Relaxed structures: amorphous Si88Al12 oxynitride with 66% N

A learned potential made each cell by melting and quenching, and DFT then relaxed it at 0 K.

A cell of the glass, with its volume free (Al5N39O21Si36), relaxed in r2SCAN+rVV10:
101
Lattice="10.3805 0 0 0 10.3805 0 0 0 10.3805" pbc="T T T"
Si 2.074 5.559 0
O 2.686 9.912 0.145
N 9.016 7.104 0.188
O 3.457 6.378 0.254
O 7.728 9.496 0.418
Si 8.829 0.341 0.528
Si 7.816 2.694 0.562
N 8.576 4.23 0.579
Si 4.959 6.871 0.638
N 0.046 10.079 0.676
N 1.64 2.177 0.825
Si 4.216 9.852 0.768
Si 1.563 0.516 0.872
N 6.168 2.818 1.085
O 3.668 3.659 1.147
N 4.846 8.406 1.47
N 1.163 5.033 1.554
N 5.694 5.591 1.567
O 1.4 7.707 1.727
N 8.247 1.431 1.76
Si 5.132 3.99 1.758
Si 9.722 4.583 1.785
Si 8.852 7.404 1.841
N 4.303 0.715 1.964
Si 0.616 9.12 2.043
Al 6.119 1.307 2.195
N 7.273 7.507 2.273
Al 1.456 3.186 2.452
O 9.339 5.974 2.541
N 1.731 10.278 2.563
Si 1.527 6.427 2.716
Si 6.039 8.585 2.755
N 9.965 3.264 2.889
N 9.651 8.603 2.885
O 3.11 6.156 2.987
Si 6.482 6.191 3.006
Si 3.137 0.623 3.192
N 6.441 10.124 3.229
Si 8.734 2.127 3.263
N 4.767 4.071 3.537
O 2.55 2.138 3.552
N 6.939 2.338 3.826
N 5.537 7.368 3.892
Si 3.485 5.065 4.13
N 7.177 5.155 4.18
N 0.843 6.819 4.303
N 8.806 0.823 4.416
Si 7.103 0.674 4.458
N 1.903 4.359 4.457
Si 10.015 8.088 4.487
Si 6.139 3.743 4.607
O 3.699 0.176 4.706
O 8.576 7.543 5.063
Al 1.996 2.643 5.192
O 0.613 1.691 5.414
Si 0.763 5.442 5.352
Si 8.03 6.031 5.446
O 3.889 6.174 5.47
Si 5.367 7.191 5.51
Si 9.916 0.567 5.65
N 0.23 9.32 5.587
O 6.253 0.369 5.794
N 9.523 5.226 5.831
Si 4.759 10.147 5.869
N 5.58 3.697 6.144
O 4.795 8.571 6.133
N 6.585 6.526 6.523
N 2.603 2.694 6.911
N 1.723 5.413 6.869
Si 2.978 6.516 6.907
O 2.317 7.992 6.906
Si 1.081 9.009 7.085
N 9.067 0.511 7.175
O 4.202 0.42 7.297
N 8.128 3.166 7.287
Si 6.458 3.491 7.538
Al 9.387 4.38 7.452
O 1.675 0.065 7.644
Si 2.779 1.266 7.751
Si 1.813 3.945 7.806
Si 8.805 9.337 7.761
O 4.226 6.432 7.907
O 0.314 3.458 8.031
Si 8.089 1.689 8.078
Si 5.864 6.246 8.143
N 10.179 8.391 8.113
N 7.295 9.055 8.138
N 6.33 1.865 8.248
O 9.092 5.815 8.509
N 6.434 4.787 8.747
Si 5.075 0.985 8.814
N 3.581 1.727 9.224
Si 10.002 7.034 9.223
N 2.448 4.227 9.372
O 1.142 6.558 9.508
Si 6.65 8.914 9.641
N 8.506 1.575 9.74
N 6.081 7.223 9.67
N 5.315 10.04 9.821
Al 7.818 5.602 9.892
Si 2.905 2.871 10.304

A cell of the glass, with its volume free (Al5N39O19Si35), relaxed in r2SCAN+rVV10:
98
Lattice="10.2448 0 0 0 10.2448 0 0 0 10.2448" pbc="T T T"
Si 7.399 7.226 0.014
N 2.253 9.397 0.026
N 9.021 6.734 0.1
Si 1.426 0.681 0.248
N 1.096 6.158 0.426
N 5.978 6.329 0.39
Si 2.772 6.019 0.485
N 7.535 8.91 0.512
N 2.386 2.015 0.63
N 6.827 1.031 0.67
Si 5.837 2.462 0.711
N 3.31 4.473 0.737
Si 8.449 3.641 1.034
Si 3.512 8.848 1.015
N 6.792 3.826 1.308
Si 10.2 7.029 1.329
N 3.348 7.232 1.608
N 0.67 0.761 1.762
Si 6.153 5.405 1.782
O 0.036 8.529 1.85
Si 7.185 10.018 1.794
O 4.795 2.357 2.04
Al 3.268 1.392 2.146
N 9.266 3.054 2.342
Al 3.781 3.874 2.4
N 3.706 9.874 2.409
O 7.305 6.381 2.458
Al 0.802 2.42 2.561
O 9.896 6.208 2.705
Si 0.015 9.859 2.743
N 4.87 5.23 2.849
N 8.56 0.238 3.021
Si 3.838 6.536 3.137
N 6.299 9.508 3.159
N 2.497 2.808 3.269
Si 8.525 6.486 3.498
Si 8.809 2.13 3.743
Si 4.671 9.323 3.707
O 2.466 5.809 3.766
O 8.513 8.008 4.092
N 4.463 7.673 4.22
Si 7.698 9.421 4.153
O 0.786 9.635 4.186
N 0.121 1.905 4.333
O 8.385 5.222 4.444
N 7.499 2.659 4.794
Si 2.454 2.925 5.015
Si 0.886 0.68 5.225
O 5.887 5.002 5.324
Si 1.888 5.687 5.284
O 3.917 3.551 5.381
Si 7.387 4.361 5.367
N 4.668 9.754 5.411
O 0.725 6.772 5.621
N 2.494 1.311 5.669
N 1.39 4.108 5.742
N 7.581 10.149 5.677
Si 5.033 8.042 5.838
Si 7.088 1.527 6.108
N 6.701 7.623 6.13
Si 4.542 4.764 6.255
N 3.26 6.002 6.33
Si 4.03 0.756 6.439
O 0.026 0.295 6.546
N 5.487 1.817 6.825
N 7.965 4.85 6.921
Si 7.571 8.937 6.896
Si 7.69 6.521 7.112
O 8.281 1.891 7.153
Si 0.29 7.174 7.163
N 8.929 7.802 7.216
Si 1.164 4.022 7.498
N 4.589 7.802 7.565
O 10.185 2.88 7.749
Si 3.058 7.05 7.681
N 1.688 8.105 7.724
N 5.137 4.576 7.817
Si 9.883 1.18 7.887
N 0.369 5.6 7.988
N 3.653 10.238 7.95
Si 5.535 2.959 8.235
Al 8.472 3.531 8.153
N 6.608 9.619 8.241
N 2.438 3.59 8.395
Si 4.931 9.233 8.535
Si 2.099 9.628 8.547
O 6.999 6.791 8.608
N 0.999 0.651 8.815
O 7.007 2.964 8.929
Al 5.291 6.022 8.96
O 8.849 0.556 9.057
O 3.406 6.417 9.198
Si 10.086 5.539 9.637
Si 7.459 10.239 9.618
N 4.719 2.525 9.655
Si 3.096 3.174 9.841
N 9.242 4.066 9.881
O 4.764 8.929 10.129

A cell of the glass, with its volume free (Al5N39O21Si36), relaxed in r2SCAN+rVV10:
101
Lattice="10.4179 0 0 0 10.4179 0 0 0 10.4179" pbc="T T T"
Si 8.325 8.512 0.007
Si 7.201 0.736 0.204
N 8.726 1.38 0.213
N 9.87 9.213 0.179
Si 1.017 8.508 0.275
Si 2.358 5.966 0.471
N 0.805 6.76 0.488
O 3.597 0.163 0.556
O 0.94 0.957 0.655
Si 9.725 5.935 0.75
N 7.281 9.563 0.84
Si 9.872 0.333 0.917
N 8.433 7.071 0.886
Si 6.178 4.609 1.015
Si 3.254 3.175 1.273
Si 4.881 7.503 1.317
N 4.958 3.425 1.437
O 3.364 6.919 1.351
Si 2.31 0.416 1.453
O 10.177 3.092 1.638
N 2.372 4.616 1.558
O 6.298 1.03 1.719
N 5.992 6.17 1.77
N 1.671 9.166 1.8
N 7.33 3.632 2.002
Si 7.62 6.437 2.269
Si 6.441 9.745 2.288
N 2.773 1.898 2.358
Si 6.068 2.55 2.437
Si 8.986 3.667 2.548
N 9.269 5.454 2.489
N 5.042 8.803 2.541
O 9.62 0.254 2.584
Si 2.263 5.091 3.224
Si 1.461 8.172 3.208
O 1.482 6.511 3.253
Si 9.14 9.546 3.642
N 10.153 8.158 3.674
N 7.418 9.45 3.675
O 5.946 2.022 3.943
O 3.736 5.142 3.917
N 7.79 6.835 3.913
Si 2.344 2.336 3.996
Si 9.503 6.551 3.97
N 9.204 2.996 4.072
N 1.425 3.857 4.118
Si 4.368 8.829 4.2
N 2.634 8.678 4.32
N 1.49 0.979 4.579
Al 10.162 1.523 4.762
Si 7.011 8.102 4.777
N 4.216 0.052 4.89
N 3.653 2.736 5.048
Si 10.315 3.963 4.96
N 5.38 7.771 5.086
O 9.43 10.346 5.111
Si 4.932 1.584 5.177
Si 2.508 10.169 5.216
N 9.992 5.624 5.332
Si 4.003 4.402 5.396
N 5.642 4.522 5.919
N 8.023 8.377 6.186
N 10.274 2.741 6.257
Al 5.128 6.353 6.368
N 3.398 5.593 6.541
N 5.742 1.738 6.689
Si 8.912 9.769 6.652
O 2.146 9.784 6.75
Si 10.286 6.03 7.044
O 8.277 0.689 7.228
Si 6.012 3.441 7.188
N 1.141 7.179 7.348
Al 8.828 2.291 7.498
O 2.352 2.651 7.622
Si 0.849 3.146 7.585
N 0.885 4.797 7.647
Si 7.718 7.381 7.598
O 10.173 9.385 7.553
Si 2.254 5.856 7.737
N 6.12 6.853 7.771
Si 1.287 8.826 7.762
N 7.601 3.559 7.89
N 8.783 6.111 7.88
Si 5.431 0.651 8.014
N 5.05 9.459 8.03
O 4.819 3.529 8.383
O 3.934 1.06 8.623
O 10.257 2.455 8.706
Si 3.538 2.613 8.716
Si 5.858 8.204 8.805
Si 8.049 4.85 8.943
N 7.626 8.49 8.902
O 6.369 1.11 9.32
O 2.809 5.785 9.321
N 1.971 8.941 9.325
Al 3.755 9.557 9.536
O 6.695 4.938 9.929
O 2.87 2.906 10.14
N 9.304 4.652 10.113
N 4.96 8.147 10.204
Al 9.777 2.896 10.387

A cell of the glass, with its volume free (Al5N41O20Si37), relaxed in r2SCAN+rVV10:
103
Lattice="10.6177 0 0 0 10.6177 0 0 0 10.6177" pbc="T T T"
N 6.186 8.43 0.101
N 3.618 9.352 0.056
N 4.257 5.779 0.16
Si 5.72 6.612 0.163
Si 5.783 1.353 0.347
N 7.421 1.736 0.326
N 9.881 2.201 0.26
O 9.803 7.575 0.46
Si 0.532 3.415 0.692
Si 10.105 9.151 0.722
N 8.612 10.017 0.669
N 4.904 2.727 0.887
N 10.193 4.943 0.952
Si 8.775 1.099 1.103
Si 7.068 9.427 1.236
N 5.745 0.001 1.434
O 2.059 6.872 1.593
O 6.375 6.429 1.663
Si 4.201 9.809 1.651
O 1.14 3.269 2.244
O 10.614 9.603 2.244
O 3.089 0.087 2.336
O 4.561 8.408 2.396
Si 5.086 3.134 2.495
Si 9.983 5.305 2.572
O 4.703 4.706 2.713
Si 5.922 7.55 2.748
N 8.83 1.113 2.813
N 7.198 8.686 2.844
O 8.866 6.472 2.968
Si 1.892 6.9 3.143
Si 10.129 0.083 3.405
N 9.58 3.849 3.427
N 6.655 3.067 3.534
Al 2.741 1.111 3.68
N 4.144 2.373 3.739
Si 0.44 2.852 3.683
O 2.257 8.332 3.745
N 0.778 1.162 3.782
N 0.453 6.125 3.847
Si 7.63 1.633 3.942
N 6.525 0.44 4.115
Si 4.559 5.424 4.131
O 2.923 5.836 4.143
N 5.422 6.858 4.206
Si 8.134 3.907 4.292
Si 7.387 9.586 4.299
Si 9.182 6.543 4.596
N 9.131 9.918 4.669
Si 5.217 2.828 4.971
N 1.255 3.457 5.032
Al 1.543 5.23 5.142
N 7.94 5.396 5.061
Si 2.603 9.097 5.113
N 3.473 0.034 5.187
Si 5.276 0.163 5.282
N 8.187 2.519 5.376
N 5.205 4.471 5.447
N 6.104 9.234 5.504
Si 5.268 7.765 5.651
N 1.147 9.69 5.707
N 9.405 7.59 5.904
Si 10.124 9.266 5.929
O 5.374 1.644 6.081
N 3.618 8.098 6.081
Si 6.603 5.254 6.227
Al 2.08 0.461 6.715
Si 0.991 3.464 6.742
N 6.069 6.762 6.76
Si 8.476 2.998 7.019
N 1.464 5.157 6.959
O 10.016 3.469 7.085
N 7.382 4.321 7.423
N 1.771 2.12 7.514
O 10.024 9.956 7.48
Si 9.315 7.272 7.704
Si 3.526 8.354 7.793
N 0.353 7.67 7.898
O 7.975 8.184 8.057
Si 1.501 6.339 8.205
Si 6.446 7.578 8.224
N 2.339 9.751 8.151
O 8.354 2.047 8.349
N 5.143 8.737 8.316
Si 0.592 9.237 8.407
N 2.973 7.069 8.613
N 9.215 5.963 8.827
O 3.949 3.173 8.91
Si 7.713 5.146 8.907
Si 2.485 2.488 9.082
N 6.532 6.259 9.326
O 5.423 0.514 9.568
N 1.135 6.007 9.799
Si 5.162 9.519 9.824
O 2.579 1.089 9.935
Si 8.447 2.563 9.903
Si 2.321 10.158 9.92
O 7.933 4.077 10.07
N 0.672 9.615 10.109
N 1.894 3.496 10.328
Si 10.211 6.145 10.318
Al 3.872 4.001 10.475
Al 2.69 6.643 10.513

A cell of the glass, with its volume free (Al5N39O21Si36), relaxed in r2SCAN+rVV10:
101
Lattice="10.5957 0 0 0 10.5957 0 0 0 10.5957" pbc="T T T"
O 1.507 6.278 0.109
Si 9.227 3.228 0.516
N 8.491 4.634 0.537
Si 9.396 8.534 0.473
Si 4.083 3.173 0.743
N 2.724 1.857 0.848
O 8.505 7.269 0.902
O 0.239 3.173 1.059
N 6.111 6.21 1.149
N 0.379 8.49 1.091
N 8.531 9.919 1.13
Si 1.007 10.061 1.208
Si 6.241 7.911 1.293
N 4.553 8.315 1.342
Si 3.756 0.511 1.443
O 8.51 2.038 1.373
Si 7.777 5.781 1.405
O 5.458 2.721 1.549
Si 1.107 6.937 1.611
N 3.45 4.393 1.732
N 2.582 9.939 1.815
Si 1.154 2.129 1.876
Al 4.339 6.082 1.916
N 0.216 0.697 2.099
Si 9.084 0.711 2.053
N 2.591 7.069 2.415
Si 3.332 8.547 2.506
N 0.146 6.186 2.764
N 4.695 0.763 2.885
N 6.672 8.365 2.898
Si 5.507 2.305 3.147
N 7.938 5.97 3.185
N 1.941 2.463 3.338
Si 3.036 3.832 3.35
Al 8.137 9.271 3.251
N 8.432 0.394 3.584
N 5.012 6.25 3.633
Si 9.422 6.588 3.795
Si 6.581 6.878 3.758
O 6.904 2.376 3.942
N 9.46 8.368 4.089
N 3.7 9.039 4.132
N 4.467 3.253 4.156
Al 1.114 6.073 4.35
Si 4.389 10.568 4.367
N 2.607 5.036 4.468
Si 1.853 1.457 4.763
Si 8.056 1.526 4.762
Si 4.033 5.86 4.893
O 1.326 8.08 5.023
N 0.547 0.25 5.076
O 9.366 2.455 5.056
N 10.087 5.908 5.243
Si 10.561 9.147 5.156
O 5.746 10.562 5.261
N 3.365 0.965 5.392
O 6.818 7.079 5.399
Si 2.895 8.403 5.506
Si 10.445 1.615 5.937
O 1.226 2.483 5.886
Si 4.64 3.398 5.878
N 3.514 6.966 6.097
N 5.046 5.064 6.186
O 5.88 2.527 6.326
Si 6.149 0.923 6.536
N 7.818 0.975 6.482
Si 6.574 5.985 6.56
O 10.085 9.162 6.738
O 7.866 5.073 6.775
Si 9.471 5.582 6.769
N 2.993 9.389 6.817
Si 3.439 0.41 7.058
O 3.505 3.229 7.064
Si 4.248 6.186 7.428
O 10.13 1.6 7.545
O 10.363 4.505 7.541
N 5.008 0.62 7.771
O 5.77 6.683 7.837
O 9.326 6.877 7.774
Si 10.01 8.288 8.121
Al 8.456 1.463 8.242
Al 0.088 3.129 8.444
Si 2.348 9.219 8.383
N 2.446 0.392 8.462
Si 3.201 3.696 8.613
N 3.171 5.525 8.615
N 1.108 8.018 8.559
N 1.751 2.953 9.136
N 7.108 0.814 9.398
Si 5.353 1.202 9.375
Si 2.232 6.898 9.398
N 3.412 8.28 9.413
N 9.111 9.08 9.412
O 9.329 2.618 9.514
N 4.475 2.891 9.641
Si 2.032 1.384 9.771
Si 7.642 9.917 10.101
O 0.973 0.257 10.343
N 6.384 8.797 10.363
Si 4.661 9.018 10.377
N 4.542 0.17 10.534

A cell of the glass, with its volume free (Al4N38O19Si35), relaxed in r2SCAN+rVV10:
96
Lattice="10.2496 0 0 0 10.2496 0 0 0 10.2496" pbc="T T T"
O 9.59 1.199 0.036
Si 4.506 7.999 0.041
N 2.853 0.362 0.15
O 7.913 8.308 0.219
O 9.311 3.771 0.578
Si 1.717 9.368 0.614
N 2.824 7.993 0.724
Si 6.957 9.551 0.66
N 5.326 1.646 0.84
Si 3.663 1.306 1.259
O 3.069 2.827 1.341
N 5.47 8.801 1.26
N 2.847 5.277 1.398
O 9.02 6.469 1.517
Si 9.541 0.721 1.618
N 7.736 0.421 1.74
N 0.614 9.837 1.896
Si 6.634 1.78 1.981
Si 2.671 6.848 1.985
Si 8.925 3.532 2.124
N 7.217 3.423 2.199
Si 3.131 3.99 2.459
N 9.75 2.072 2.598
O 1.17 6.797 2.632
N 3.262 0.617 2.817
Si 9.96 6.133 2.77
Si 5.326 8.231 2.883
N 9.79 4.551 3.172
O 6.818 7.517 3.199
N 3.773 7.419 3.27
N 5.755 1.976 3.443
N 4.504 4.478 3.432
Si 6.036 3.7 3.478
Al 1.618 10.114 3.459
Si 4.637 0.799 3.761
Al 0.435 3.075 3.801
N 2.258 3.542 3.967
N 5.419 9.529 3.978
O 9.367 6.978 4.151
Si 7.79 7.702 4.481
N 1.519 8.561 4.591
O 1.158 1.158 4.751
N 6.854 4.354 4.791
Si 2.937 7.547 4.826
Si 3.472 4.553 4.87
N 8.669 9.034 5.09
O 9.43 2.705 5.243
Si 10.239 8.19 5.209
N 4.207 0.991 5.441
Al 2.744 2.202 5.449
N 2.734 5.962 5.585
Si 4.92 9.565 5.577
Si 7.964 3.383 5.7
O 6.95 6.982 5.676
N 3.934 8.316 6.008
Si 0.085 1.536 6.075
N 3.982 3.499 6.077
O 7.006 2.164 6.167
Si 6.787 5.441 6.164
Si 5.549 1.536 6.573
O 1.336 2.601 6.567
N 8.263 4.738 6.673
N 5.966 10.126 6.738
Si 8.83 9.327 6.831
N 10.115 8.11 6.916
N 9.528 0.567 7.056
Si 2.183 5.831 7.309
N 5.674 5.203 7.445
N 0.649 5.162 7.591
Si 3.421 8.606 7.618
O 2.789 10.156 7.602
Si 4.526 3.851 7.712
O 7.695 8.62 7.792
Si 9.211 4.892 8.044
N 2.262 7.404 7.987
N 5.053 2.18 8.066
Si 1.2 3.493 8.08
Si 6.271 9.343 8.186
N 2.95 4.535 8.324
N 9.737 3.272 8.402
Si 0.702 8.046 8.415
N 4.766 8.605 8.673
Si 2.035 0.558 8.92
O 1.79 2.15 8.875
Si 6.165 5.483 9.128
N 7.943 5.738 9.193
N 0.963 9.479 9.298
N 6.611 0.131 9.439
Si 5.994 1.75 9.486
O 7.389 2.603 9.526
O 10.143 7.125 9.504
O 5.227 4.091 9.563
Si 9.001 2.598 9.73
Al 3.758 5.048 10.075
N 5.055 6.409 10.08
Si 8.703 6.915 10.235
